Relaxed structures from a DFT study of Ca on Ta's site at the coherent twin boundary on (112) in Ta (Im-3m)

They can include metastable forms and reference structures, such as a clean host or a free molecule. Learned potentials proposed many of the starting structures, and made any amorphous part.

A guest at one site (CaTa155), relaxed in r2SCAN with the slip held:
156
Lattice="0 -9.348 0 8.5867 4.674 0 0 0 35.1495" pbc="T T T"
Ta 0.498 -7.011 0.634
Ta 3.357 -7.011 0.639
Ta 0.497 -2.337 0.626
Ta 3.36 -2.337 0.633
Ta 6.217 -2.337 0.645
Ta 6.217 2.337 0.64
Ta 2.41 -4.676 1.978
Ta 5.272 -4.679 1.995
Ta 8.138 -4.678 1.98
Ta 2.41 0.002 1.978
Ta 5.272 0.005 1.995
Ta 8.138 0.004 1.98
Ta 1.45 -7.011 3.328
Ta 1.451 -2.337 3.315
Ta 4.32 -2.337 3.333
Ta 7.177 -2.337 3.322
Ta 4.321 2.337 3.335
Ta 7.176 2.337 3.331
Ta 0.49 -4.668 4.669
Ta 3.357 -4.678 4.685
Ta 6.222 -4.684 4.689
Ta 0.49 -0.006 4.669
Ta 3.357 0.004 4.685
Ta 6.222 0.01 4.689
Ta 2.421 -7.011 6.032
Ta 2.409 -2.337 5.994
Ta 5.264 -2.337 6.038
Ta 8.089 -2.337 5.965
Ta 8.111 2.337 6.031
Ta 5.246 2.337 6.051
Ta 1.475 -4.589 7.28
Ta 1.475 -0.085 7.28
Ta 4.293 -4.675 7.368
Ta 7.155 -4.691 7.359
Ta 4.293 0.001 7.368
Ta 7.155 0.017 7.359
Ta 3.401 -2.337 8.733
Ta 6.204 -2.337 8.728
Ca 0.577 -7.011 8.777
Ta 3.548 -7.011 8.812
Ta 0.564 -2.337 8.768
Ta 6.331 2.337 8.785
Ta 4.879 -4.669 10.138
Ta 2.069 -4.622 10.127
Ta 2.069 -0.052 10.127
Ta 4.879 -0.005 10.138
Ta 7.694 -4.703 10.174
Ta 7.694 0.029 10.174
Ta 2.875 -2.337 11.532
Ta 5.778 -2.337 11.51
Ta 5.729 2.337 11.537
Ta 8.582 2.337 11.543
Ta 2.888 -7.011 11.552
Ta 0.016 -7.011 11.659
Ta 0.967 -4.666 12.846
Ta 3.828 -4.667 12.846
Ta 0.967 -0.008 12.846
Ta 3.828 -0.007 12.846
Ta 6.689 -4.674 12.855
Ta 6.689 0 12.855
Ta 1.922 -7.011 14.208
Ta 1.922 -2.337 14.202
Ta 4.79 -2.337 14.197
Ta 7.649 -2.337 14.239
Ta 4.791 2.337 14.193
Ta 7.646 2.337 14.209
Ta 2.884 -4.669 15.549
Ta 5.744 -4.677 15.547
Ta 2.884 -0.005 15.549
Ta 5.744 0.003 15.547
Ta 0.026 -4.666 15.556
Ta 0.026 -0.008 15.556
Ta 0.98 -7.011 16.901
Ta 3.836 -7.011 16.884
Ta 0.975 -2.337 16.906
Ta 3.84 -2.337 16.895
Ta 6.701 -2.337 16.896
Ta 6.697 2.337 16.899
Ta 1.926 -4.673 18.249
Ta 4.787 -4.674 18.245
Ta 7.649 -4.675 18.249
Ta 1.926 -0.001 18.249
Ta 4.787 0 18.245
Ta 7.649 0.002 18.249
Ta 0.014 -7.011 19.594
Ta 2.874 -7.011 19.59
Ta 0.01 -2.337 19.599
Ta 2.876 -2.337 19.59
Ta 5.739 -2.337 19.593
Ta 5.735 2.337 19.593
Ta 0.967 -4.674 20.942
Ta 3.829 -4.674 20.937
Ta 6.692 -4.675 20.938
Ta 0.967 0 20.942
Ta 3.829 0 20.937
Ta 6.692 0.001 20.938
Ta 1.924 -7.011 22.288
Ta 1.926 -2.337 22.288
Ta 4.788 -2.337 22.287
Ta 7.649 -2.337 22.286
Ta 4.786 2.337 22.287
Ta 7.649 2.337 22.291
Ta 0.028 -4.675 23.64
Ta 2.891 -4.675 23.638
Ta 5.753 -4.674 23.638
Ta 0.028 0.001 23.64
Ta 2.891 0.001 23.638
Ta 5.753 0 23.638
Ta 0.979 -7.011 24.943
Ta 3.842 -7.011 24.943
Ta 0.979 -2.337 24.942
Ta 3.841 -2.337 24.941
Ta 6.703 -2.337 24.944
Ta 6.704 2.337 24.942
Ta 1.833 -4.674 26.342
Ta 4.696 -4.674 26.343
Ta 7.559 -4.674 26.343
Ta 1.833 0 26.342
Ta 4.696 0 26.343
Ta 7.559 0 26.343
Ta 0.402 -7.011 27.687
Ta 3.265 -7.011 27.688
Ta 0.404 -2.337 27.688
Ta 3.266 -2.337 27.689
Ta 6.127 -2.337 27.69
Ta 6.128 2.337 27.689
Ta 2.411 -4.674 29.087
Ta 5.273 -4.674 29.089
Ta 8.135 -4.673 29.088
Ta 2.411 0 29.087
Ta 5.273 0 29.089
Ta 8.135 -0.001 29.088
Ta 1.461 -7.011 30.389
Ta 1.462 -2.337 30.392
Ta 4.324 -2.337 30.394
Ta 7.185 -2.337 30.395
Ta 4.324 2.337 30.392
Ta 7.185 2.337 30.392
Ta 0.496 -4.674 31.742
Ta 3.359 -4.674 31.744
Ta 6.221 -4.674 31.746
Ta 0.496 0 31.742
Ta 3.359 0 31.744
Ta 6.221 0 31.746
Ta 2.4 -7.011 33.09
Ta 2.402 -2.337 33.09
Ta 5.264 -2.337 33.095
Ta 8.125 -2.337 33.09
Ta 5.263 2.337 33.092
Ta 8.124 2.337 33.088
Ta 1.448 -4.675 34.434
Ta 4.309 -4.675 34.44
Ta 7.17 -4.674 34.438
Ta 1.448 0.001 34.434
Ta 4.309 0.001 34.44
Ta 7.17 0 34.438

A guest at one site (CaTa155), relaxed in r2SCAN with the slip held:
156
Lattice="0 -9.348 0 8.5867 4.674 0 0 0 35.1495" pbc="T T T"
Ta 0.496 -7.004 0.632
Ta 3.353 -7.011 0.631
Ta 0.496 -2.343 0.632
Ta 3.353 -2.337 0.631
Ta 6.215 -2.333 0.639
Ta 6.215 2.333 0.639
Ta 2.397 -4.674 1.972
Ta 5.262 -4.674 1.98
Ta 8.127 -4.674 1.957
Ta 2.409 0 1.99
Ta 5.278 0 1.983
Ta 8.124 0 1.987
Ta 1.448 -7.004 3.333
Ta 1.448 -2.344 3.333
Ta 4.312 -2.338 3.332
Ta 7.182 -2.337 3.335
Ta 4.312 2.338 3.332
Ta 7.182 2.337 3.335
Ta 0.466 0 4.579
Ta 0.499 -4.674 4.69
Ta 3.371 -4.674 4.657
Ta 6.222 -4.674 4.677
Ta 3.383 0 4.679
Ta 6.214 0 4.689
Ta 2.429 -6.927 6.004
Ta 2.429 -2.421 6.004
Ta 5.264 -2.351 6.044
Ta 8.11 -2.328 6.04
Ta 8.11 2.328 6.04
Ta 5.264 2.351 6.044
Ta 7.055 -4.674 7.341
Ta 4.429 0 7.33
Ta 1.429 -4.674 7.373
Ta 4.277 -4.674 7.36
Ca 1.456 0 7.397
Ta 7.182 0 7.366
Ta 3.477 -6.983 8.792
Ta 3.477 -2.365 8.792
Ta 6.332 -2.352 8.761
Ta 6.332 2.352 8.761
Ta 0.594 -6.928 8.856
Ta 0.594 -2.42 8.856
Ta 2.026 -4.674 10.147
Ta 4.89 -4.674 10.133
Ta 4.856 0 10.091
Ta 7.728 0 10.127
Ta 7.73 -4.674 10.169
Ta 2.006 0 10.253
Ta 2.866 -7.008 11.545
Ta 2.866 -2.34 11.545
Ta 5.726 -2.333 11.526
Ta 5.726 2.333 11.526
Ta 0.007 -7.005 11.552
Ta 0.007 -2.343 11.552
Ta 3.824 -4.674 12.849
Ta 6.673 -4.674 12.849
Ta 3.827 0 12.83
Ta 6.683 0 12.832
Ta 0.959 -4.674 12.864
Ta 0.953 0 12.864
Ta 1.929 -7.008 14.209
Ta 1.929 -2.34 14.209
Ta 4.79 -2.337 14.196
Ta 7.648 -2.331 14.198
Ta 4.79 2.337 14.196
Ta 7.648 2.331 14.198
Ta 5.747 -4.674 15.544
Ta 0.022 0 15.549
Ta 2.889 0 15.547
Ta 5.747 0 15.536
Ta 0.021 -4.674 15.557
Ta 2.887 -4.674 15.556
Ta 0.979 -7.011 16.899
Ta 3.841 -7.012 16.896
Ta 0.979 -2.337 16.899
Ta 3.841 -2.336 16.896
Ta 6.702 -2.336 16.891
Ta 6.702 2.336 16.891
Ta 1.928 -4.674 18.248
Ta 4.792 -4.674 18.241
Ta 7.653 -4.674 18.243
Ta 1.928 0 18.243
Ta 4.791 0 18.241
Ta 7.652 0 18.246
Ta 0.016 -7.011 19.591
Ta 2.879 -7.012 19.591
Ta 0.016 -2.337 19.591
Ta 2.879 -2.336 19.591
Ta 5.741 -2.336 19.588
Ta 5.741 2.336 19.588
Ta 0.971 -4.674 20.939
Ta 3.833 -4.674 20.936
Ta 6.695 -4.674 20.935
Ta 0.97 0 20.937
Ta 3.833 0 20.938
Ta 6.695 0 20.936
Ta 1.93 -7.011 22.285
Ta 1.93 -2.337 22.285
Ta 4.792 -2.337 22.284
Ta 7.653 -2.337 22.284
Ta 4.792 2.337 22.284
Ta 7.653 2.337 22.284
Ta 0.032 -4.674 23.636
Ta 2.894 -4.674 23.636
Ta 5.757 -4.674 23.635
Ta 0.032 0 23.636
Ta 2.895 0 23.635
Ta 5.757 0 23.636
Ta 0.982 -7.01 24.941
Ta 3.845 -7.011 24.94
Ta 0.982 -2.338 24.941
Ta 3.845 -2.337 24.94
Ta 6.706 -2.338 24.94
Ta 6.706 2.338 24.94
Ta 1.836 -4.674 26.342
Ta 4.699 -4.674 26.34
Ta 7.561 -4.674 26.34
Ta 1.835 0 26.339
Ta 4.697 0 26.341
Ta 7.559 0 26.34
Ta 0.401 -7.011 27.686
Ta 3.263 -7.011 27.685
Ta 0.401 -2.337 27.686
Ta 3.263 -2.337 27.685
Ta 6.125 -2.337 27.686
Ta 6.125 2.337 27.686
Ta 2.408 -4.674 29.087
Ta 5.271 -4.674 29.087
Ta 8.131 -4.674 29.088
Ta 2.408 0 29.083
Ta 5.27 0 29.086
Ta 8.133 0 29.085
Ta 1.456 -7.012 30.39
Ta 1.456 -2.336 30.39
Ta 4.319 -2.336 30.391
Ta 7.18 -2.337 30.391
Ta 4.319 2.336 30.391
Ta 7.18 2.337 30.391
Ta 0.489 -4.674 31.739
Ta 3.354 -4.674 31.741
Ta 6.217 -4.674 31.744
Ta 0.491 0 31.74
Ta 3.353 0 31.743
Ta 6.214 0 31.741
Ta 2.396 -7.011 33.087
Ta 2.396 -2.337 33.087
Ta 5.257 -2.336 33.088
Ta 8.12 -2.337 33.089
Ta 5.257 2.336 33.088
Ta 8.12 2.337 33.089
Ta 1.439 -4.674 34.429
Ta 4.303 -4.674 34.431
Ta 7.162 -4.674 34.443
Ta 1.444 0 34.439
Ta 4.302 0 34.444
Ta 7.159 0 34.439

A guest at one site (CaTa155), relaxed in r2SCAN with the slip held:
156
Lattice="0 -9.348 0 8.5867 4.674 0 0 0 35.1495" pbc="T T T"
Ta 0.493 -7.011 0.607
Ta 3.359 -7.011 0.627
Ta 0.494 -2.337 0.634
Ta 3.352 -2.337 0.621
Ta 6.217 -2.337 0.642
Ta 6.226 2.337 0.639
Ta 2.407 -4.667 1.976
Ta 5.272 -4.672 1.991
Ta 8.137 -4.673 1.983
Ta 2.407 -0.007 1.976
Ta 5.272 -0.002 1.991
Ta 8.137 -0.001 1.983
Ta 1.433 -7.011 3.221
Ta 1.452 -2.337 3.334
Ta 4.336 -2.337 3.31
Ta 4.338 2.337 3.312
Ta 7.177 2.337 3.337
Ta 7.197 -2.337 3.356
Ta 3.399 -4.59 4.64
Ta 3.399 -0.084 4.64
Ta 0.47 -4.66 4.67
Ta 6.222 -4.676 4.705
Ta 0.47 -0.014 4.67
Ta 6.222 0.002 4.705
Ta 2.383 -2.337 6.045
Ca 2.395 -7.011 6.057
Ta 5.224 -2.337 6.061
Ta 8.018 -2.337 6.08
Ta 5.349 2.337 6.068
Ta 8.138 2.337 6.053
Ta 4.296 -4.677 7.392
Ta 7.144 -4.673 7.377
Ta 1.385 -4.584 7.4
Ta 1.385 -0.09 7.4
Ta 4.296 0.003 7.392
Ta 7.144 -0.001 7.377
Ta 0.551 -7.011 8.8
Ta 0.578 -2.337 8.817
Ta 3.443 -2.337 8.778
Ta 6.31 -2.337 8.79
Ta 6.321 2.337 8.796
Ta 3.504 -7.011 8.889
Ta 2.02 -4.677 10.13
Ta 4.884 -4.669 10.141
Ta 7.742 -4.677 10.14
Ta 2.02 0.003 10.13
Ta 4.884 -0.005 10.141
Ta 7.742 0.003 10.14
Ta 0.014 -7.011 11.529
Ta 2.867 -2.337 11.538
Ta 5.732 -2.337 11.539
Ta 5.738 2.337 11.542
Ta 2.881 -7.011 11.556
Ta 0.011 -2.337 11.561
Ta 0.965 -4.674 12.843
Ta 3.829 -4.673 12.849
Ta 6.689 -4.672 12.849
Ta 0.965 0 12.843
Ta 3.829 -0.001 12.849
Ta 6.689 -0.002 12.849
Ta 1.928 -7.011 14.2
Ta 1.929 -2.337 14.2
Ta 4.792 -2.337 14.198
Ta 7.655 -2.337 14.198
Ta 4.792 2.337 14.201
Ta 7.651 2.337 14.2
Ta 0.024 -4.675 15.546
Ta 2.886 -4.673 15.548
Ta 5.749 -4.672 15.547
Ta 0.024 0.001 15.546
Ta 2.886 -0.001 15.548
Ta 5.749 -0.002 15.547
Ta 0.978 -7.011 16.892
Ta 3.839 -7.011 16.893
Ta 0.977 -2.337 16.894
Ta 3.839 -2.337 16.892
Ta 6.703 -2.337 16.894
Ta 6.701 2.337 16.893
Ta 1.925 -4.674 18.24
Ta 4.788 -4.674 18.241
Ta 7.65 -4.674 18.24
Ta 1.925 0 18.24
Ta 4.788 0 18.241
Ta 7.65 0 18.24
Ta 0.012 -7.011 19.587
Ta 2.874 -7.011 19.587
Ta 0.012 -2.337 19.588
Ta 2.874 -2.337 19.588
Ta 5.737 -2.337 19.588
Ta 5.736 2.337 19.588
Ta 0.966 -4.674 20.935
Ta 3.828 -4.674 20.935
Ta 6.69 -4.674 20.934
Ta 0.966 0 20.935
Ta 3.828 0 20.935
Ta 6.69 0 20.934
Ta 1.925 -7.011 22.281
Ta 1.925 -2.337 22.281
Ta 4.787 -2.337 22.282
Ta 7.649 -2.337 22.283
Ta 4.787 2.337 22.282
Ta 7.649 2.337 22.281
Ta 0.028 -4.674 23.633
Ta 2.89 -4.674 23.633
Ta 5.753 -4.674 23.634
Ta 0.028 0 23.633
Ta 2.89 0 23.633
Ta 5.753 0 23.634
Ta 0.978 -7.011 24.937
Ta 3.84 -7.011 24.937
Ta 0.978 -2.337 24.936
Ta 3.841 -2.337 24.938
Ta 6.702 -2.337 24.938
Ta 6.703 2.337 24.938
Ta 1.835 -4.674 26.337
Ta 4.697 -4.674 26.338
Ta 7.559 -4.674 26.338
Ta 1.835 0 26.337
Ta 4.697 0 26.338
Ta 7.559 0 26.338
Ta 0.404 -7.011 27.685
Ta 3.267 -7.011 27.681
Ta 0.406 -2.337 27.681
Ta 3.268 -2.337 27.683
Ta 6.13 -2.337 27.684
Ta 6.129 2.337 27.684
Ta 2.415 -4.674 29.082
Ta 5.278 -4.674 29.084
Ta 8.139 -4.675 29.085
Ta 2.415 0 29.082
Ta 5.278 0 29.084
Ta 8.139 0.001 29.085
Ta 1.465 -7.011 30.386
Ta 1.461 -2.337 30.382
Ta 4.327 -2.337 30.387
Ta 7.19 -2.337 30.391
Ta 4.327 2.337 30.388
Ta 7.186 2.337 30.389
Ta 0.499 -4.674 31.736
Ta 3.362 -4.674 31.735
Ta 6.223 -4.674 31.74
Ta 0.499 0 31.736
Ta 3.362 0 31.735
Ta 6.223 0 31.74
Ta 2.406 -7.011 33.086
Ta 2.402 -2.337 33.075
Ta 5.266 -2.337 33.084
Ta 8.125 -2.337 33.093
Ta 5.264 2.337 33.095
Ta 8.122 2.337 33.091
Ta 1.45 -4.668 34.429
Ta 4.31 -4.672 34.431
Ta 7.169 -4.677 34.443
Ta 1.45 -0.006 34.429
Ta 4.31 -0.002 34.431
Ta 7.169 0.003 34.443

A guest at one site (CaTa155), relaxed in r2SCAN with the slip held:
156
Lattice="0 -9.348 0 8.5867 4.674 0 0 0 35.1495" pbc="T T T"
Ta 0.48 -7 0.627
Ta 3.406 -6.921 0.59
Ta 3.406 -2.427 0.59
Ta 0.48 -2.348 0.627
Ta 6.228 -2.34 0.65
Ta 6.228 2.34 0.65
Ta 2.409 -4.674 2.006
Ta 5.241 -4.674 2.003
Ta 8.02 -4.674 2
Ca 2.416 0 2.012
Ta 5.391 0 2
Ta 8.164 0 2.007
Ta 1.402 -6.921 3.419
Ta 1.402 -2.427 3.419
Ta 4.329 -2.348 3.381
Ta 7.169 -2.338 3.357
Ta 4.329 2.348 3.381
Ta 7.169 2.338 3.357
Ta 3.353 -4.674 4.721
Ta 6.214 -4.674 4.724
Ta 0.466 0 4.74
Ta 6.203 0 4.713
Ta 0.471 -4.674 4.754
Ta 3.381 0 4.84
Ta 2.387 -7.005 6.084
Ta 2.387 -2.343 6.084
Ta 5.244 -2.341 6.08
Ta 8.107 -2.338 6.074
Ta 5.244 2.341 6.08
Ta 8.107 2.338 6.074
Ta 1.437 -4.674 7.402
Ta 4.295 -4.674 7.389
Ta 7.147 -4.674 7.385
Ta 1.437 0 7.389
Ta 4.3 0 7.41
Ta 7.162 0 7.38
Ta 0.576 -7.011 8.791
Ta 3.436 -7.009 8.791
Ta 0.576 -2.337 8.791
Ta 3.436 -2.339 8.791
Ta 6.304 -2.34 8.782
Ta 6.304 2.34 8.782
Ta 2.011 -4.674 10.141
Ta 4.875 -4.674 10.132
Ta 7.737 -4.674 10.13
Ta 2.01 0 10.132
Ta 4.876 0 10.136
Ta 7.737 0 10.132
Ta 0.007 -7.01 11.534
Ta 2.87 -7.011 11.537
Ta 0.007 -2.338 11.534
Ta 2.87 -2.337 11.537
Ta 5.732 -2.339 11.536
Ta 5.732 2.339 11.536
Ta 0.96 -4.674 12.84
Ta 3.823 -4.674 12.84
Ta 6.684 -4.674 12.84
Ta 0.96 0 12.839
Ta 3.823 0 12.841
Ta 6.684 0 12.837
Ta 1.926 -7.011 14.191
Ta 1.926 -2.337 14.191
Ta 4.788 -2.337 14.19
Ta 7.65 -2.337 14.19
Ta 4.788 2.337 14.19
Ta 7.65 2.337 14.19
Ta 0.022 -4.674 15.538
Ta 2.885 -4.674 15.539
Ta 5.747 -4.674 15.538
Ta 0.023 0 15.537
Ta 2.886 0 15.539
Ta 5.748 0 15.538
Ta 0.978 -7.011 16.884
Ta 3.84 -7.011 16.885
Ta 0.978 -2.337 16.884
Ta 3.84 -2.337 16.885
Ta 6.703 -2.337 16.884
Ta 6.703 2.337 16.884
Ta 1.927 -4.674 18.232
Ta 4.789 -4.674 18.232
Ta 7.652 -4.674 18.232
Ta 1.927 0 18.232
Ta 4.789 0 18.232
Ta 7.651 0 18.231
Ta 0.014 -7.011 19.58
Ta 2.876 -7.011 19.58
Ta 0.014 -2.337 19.58
Ta 2.876 -2.337 19.58
Ta 5.738 -2.337 19.579
Ta 5.738 2.337 19.579
Ta 0.969 -4.674 20.926
Ta 3.831 -4.674 20.926
Ta 6.694 -4.674 20.926
Ta 0.969 0 20.927
Ta 3.832 0 20.927
Ta 6.694 0 20.926
Ta 1.928 -7.011 22.274
Ta 1.928 -2.337 22.274
Ta 4.79 -2.337 22.273
Ta 7.652 -2.337 22.273
Ta 4.79 2.337 22.273
Ta 7.652 2.337 22.273
Ta 0.032 -4.674 23.625
Ta 2.893 -4.674 23.625
Ta 5.755 -4.674 23.624
Ta 0.03 0 23.627
Ta 2.894 0 23.624
Ta 5.757 0 23.624
Ta 0.981 -7.012 24.93
Ta 3.844 -7.012 24.928
Ta 0.981 -2.336 24.93
Ta 3.844 -2.336 24.928
Ta 6.707 -2.338 24.929
Ta 6.707 2.338 24.929
Ta 1.835 -4.674 26.327
Ta 4.698 -4.674 26.328
Ta 7.565 -4.674 26.333
Ta 1.84 0 26.328
Ta 4.7 0 26.33
Ta 7.561 0 26.328
Ta 0.408 -7.011 27.675
Ta 3.271 -7.011 27.673
Ta 0.408 -2.337 27.675
Ta 3.271 -2.336 27.673
Ta 6.132 -2.338 27.674
Ta 6.132 2.338 27.674
Ta 2.416 -4.674 29.067
Ta 5.28 -4.674 29.072
Ta 8.139 -4.674 29.083
Ta 2.42 0 29.075
Ta 5.279 0 29.08
Ta 8.14 0 29.078
Ta 1.471 -7.005 30.378
Ta 1.471 -2.343 30.378
Ta 4.33 -2.338 30.377
Ta 7.191 -2.334 30.386
Ta 4.33 2.338 30.377
Ta 7.191 2.334 30.386
Ta 0.499 -4.674 31.734
Ta 3.355 -4.674 31.723
Ta 6.222 -4.674 31.735
Ta 0.499 0 31.709
Ta 3.366 0 31.729
Ta 6.233 0 31.735
Ta 2.402 -7.006 33.082
Ta 2.402 -2.342 33.082
Ta 5.268 -2.338 33.087
Ta 8.133 -2.336 33.083
Ta 5.268 2.338 33.087
Ta 8.133 2.336 33.083
Ta 1.417 0 34.331
Ta 1.448 -4.674 34.439
Ta 4.328 -4.674 34.406
Ta 7.183 -4.674 34.441
Ta 4.338 0 34.415
Ta 7.171 0 34.435

A guest at one site (CaTa155), relaxed in r2SCAN with the slip held:
156
Lattice="0 -9.348 0 8.5867 4.674 0 0 0 35.1495" pbc="T T T"
Ta 6.107 -2.337 0.647
Ca 0.495 -7.011 0.655
Ta 3.47 -7.011 0.662
Ta 0.495 -2.337 0.655
Ta 3.329 -2.337 0.651
Ta 6.248 2.337 0.658
Ta 2.425 -4.66 2.03
Ta 5.265 -4.675 2.008
Ta 2.425 -0.014 2.03
Ta 5.265 0.001 2.008
Ta 8.087 -4.764 2.073
Ta 8.087 0.09 2.073
Ta 1.45 -2.337 3.372
Ta 4.31 -2.337 3.373
Ta 7.147 -2.337 3.388
Ta 4.302 2.337 3.367
Ta 7.156 2.337 3.405
Ta 1.476 -7.011 3.484
Ta 0.494 -4.668 4.732
Ta 3.35 -4.672 4.726
Ta 6.214 -4.672 4.721
Ta 0.494 -0.006 4.732
Ta 3.35 -0.002 4.726
Ta 6.214 -0.002 4.721
Ta 2.394 -7.011 6.104
Ta 2.391 -2.337 6.08
Ta 5.242 -2.337 6.076
Ta 8.111 -2.337 6.082
Ta 5.256 2.337 6.076
Ta 8.122 2.337 6.094
Ta 1.435 -4.669 7.39
Ta 4.303 -4.672 7.379
Ta 7.162 -4.674 7.39
Ta 1.435 -0.005 7.39
Ta 4.303 -0.002 7.379
Ta 7.162 0 7.39
Ta 0.581 -7.011 8.786
Ta 3.448 -7.011 8.783
Ta 0.583 -2.337 8.795
Ta 3.448 -2.337 8.782
Ta 6.308 -2.337 8.78
Ta 6.307 2.337 8.79
Ta 2.015 -4.673 10.136
Ta 4.877 -4.672 10.131
Ta 7.74 -4.673 10.134
Ta 2.015 -0.001 10.136
Ta 4.877 -0.002 10.131
Ta 7.74 -0.001 10.134
Ta 0.011 -7.011 11.532
Ta 2.871 -7.011 11.533
Ta 0.008 -2.337 11.535
Ta 2.871 -2.337 11.533
Ta 5.735 -2.337 11.531
Ta 5.733 2.337 11.531
Ta 0.959 -4.674 12.837
Ta 3.821 -4.673 12.836
Ta 6.683 -4.674 12.837
Ta 0.959 0 12.837
Ta 3.821 -0.001 12.836
Ta 6.683 0 12.837
Ta 1.925 -7.011 14.189
Ta 1.925 -2.337 14.188
Ta 4.787 -2.337 14.188
Ta 7.649 -2.337 14.188
Ta 4.787 2.337 14.188
Ta 7.649 2.337 14.189
Ta 0.022 -4.674 15.535
Ta 2.884 -4.674 15.536
Ta 5.746 -4.674 15.535
Ta 0.022 0 15.535
Ta 2.884 0 15.536
Ta 5.746 0 15.535
Ta 0.977 -7.011 16.882
Ta 3.839 -7.011 16.882
Ta 0.976 -2.337 16.882
Ta 3.84 -2.337 16.882
Ta 6.701 -2.337 16.882
Ta 6.701 2.337 16.881
Ta 1.926 -4.674 18.23
Ta 4.789 -4.674 18.229
Ta 7.651 -4.674 18.229
Ta 1.926 0 18.23
Ta 4.789 0 18.229
Ta 7.651 0 18.229
Ta 0.014 -7.011 19.577
Ta 2.876 -7.011 19.577
Ta 0.014 -2.337 19.577
Ta 2.877 -2.337 19.578
Ta 5.739 -2.337 19.577
Ta 5.738 2.337 19.577
Ta 0.969 -4.674 20.923
Ta 3.832 -4.674 20.924
Ta 6.693 -4.674 20.923
Ta 0.969 0 20.923
Ta 3.832 0 20.924
Ta 6.693 0 20.923
Ta 1.928 -7.011 22.27
Ta 1.928 -2.337 22.27
Ta 4.79 -2.337 22.271
Ta 7.653 -2.337 22.27
Ta 4.791 2.337 22.271
Ta 7.652 2.337 22.27
Ta 0.031 -4.674 23.621
Ta 2.895 -4.674 23.622
Ta 5.757 -4.674 23.623
Ta 0.031 0 23.621
Ta 2.895 0 23.622
Ta 5.757 0.001 23.623
Ta 0.979 -7.011 24.926
Ta 3.843 -7.011 24.927
Ta 0.983 -2.337 24.924
Ta 3.845 -2.337 24.928
Ta 6.706 -2.337 24.926
Ta 6.706 2.337 24.926
Ta 1.838 -4.675 26.324
Ta 4.7 -4.676 26.328
Ta 7.563 -4.675 26.323
Ta 1.838 0.001 26.324
Ta 4.7 0.002 26.328
Ta 7.563 0.001 26.323
Ta 0.409 -7.011 27.673
Ta 3.27 -7.011 27.679
Ta 0.408 -2.337 27.663
Ta 3.27 -2.337 27.668
Ta 6.129 -2.337 27.675
Ta 6.129 2.337 27.677
Ta 2.415 -4.674 29.069
Ta 5.275 -4.676 29.08
Ta 8.142 -4.679 29.069
Ta 2.415 0 29.069
Ta 5.275 0.002 29.08
Ta 8.142 0.005 29.069
Ta 1.466 -7.011 30.376
Ta 1.456 -2.337 30.365
Ta 4.321 -2.337 30.383
Ta 7.183 -2.337 30.355
Ta 4.335 2.337 30.382
Ta 7.187 2.337 30.379
Ta 0.497 -4.668 31.726
Ta 3.363 -4.676 31.738
Ta 6.228 -4.676 31.733
Ta 0.497 -0.006 31.726
Ta 3.363 0.002 31.738
Ta 6.228 0.002 31.733
Ta 8.102 -2.337 32.975
Ta 2.431 -7.011 33.071
Ta 2.421 -2.337 33.054
Ta 5.275 -2.337 33.092
Ta 5.267 2.337 33.085
Ta 8.127 2.337 33.087
Ta 7.152 -4.687 34.429
Ta 1.49 -4.584 34.386
Ta 1.49 -0.09 34.386
Ta 7.152 0.014 34.429
Ta 4.312 -4.673 34.451
Ta 4.312 -0.001 34.451
